Relaxed crystal structures

CaAg2O4 (I41/a), relaxed in r2SCAN:
{"group": "I4_1/a", "origin": 2, "cell": {"a": 5.939, "c": 10.056}, "sites": [["Ag", "8c", 0, 0, 0], ["Ca", "4b", 0, 0.25, 0.625], ["O", "16f", 0.1488, 0.0456, 0.8233]]}

AgAsO3 (R-3), relaxed in r2SCAN:
{"group": "R-3", "cell": {"a": 4.899, "c": 17.199}, "sites": [["Ag", "6c", 0, 0, 0.1451], ["As", "6c", 0, 0, 0.3355], ["O", "18f", 0.0034, 0.3855, 0.9397]]}

BaAg2O2 (I41/amd), relaxed in r2SCAN:
{"group": "I4_1/amd", "origin": 2, "cell": {"a": 5.856, "c": 10.813}, "sites": [["Ag", "8c", 0, 0, 0], ["Ba", "4b", 0, 0.25, 0.375], ["O", "8e", 0, 0.25, 0.1363]]}

BaAg2O2 (P-3m1), relaxed in r2SCAN:
{"group": "P-3m1", "cell": {"a": 3.929, "c": 6.453}, "sites": [["Ba", "1a", 0, 0, 0], ["Ag", "2d", "1/3", "2/3", 0.6215], ["O", "2d", "1/3", "2/3", 0.23]]}
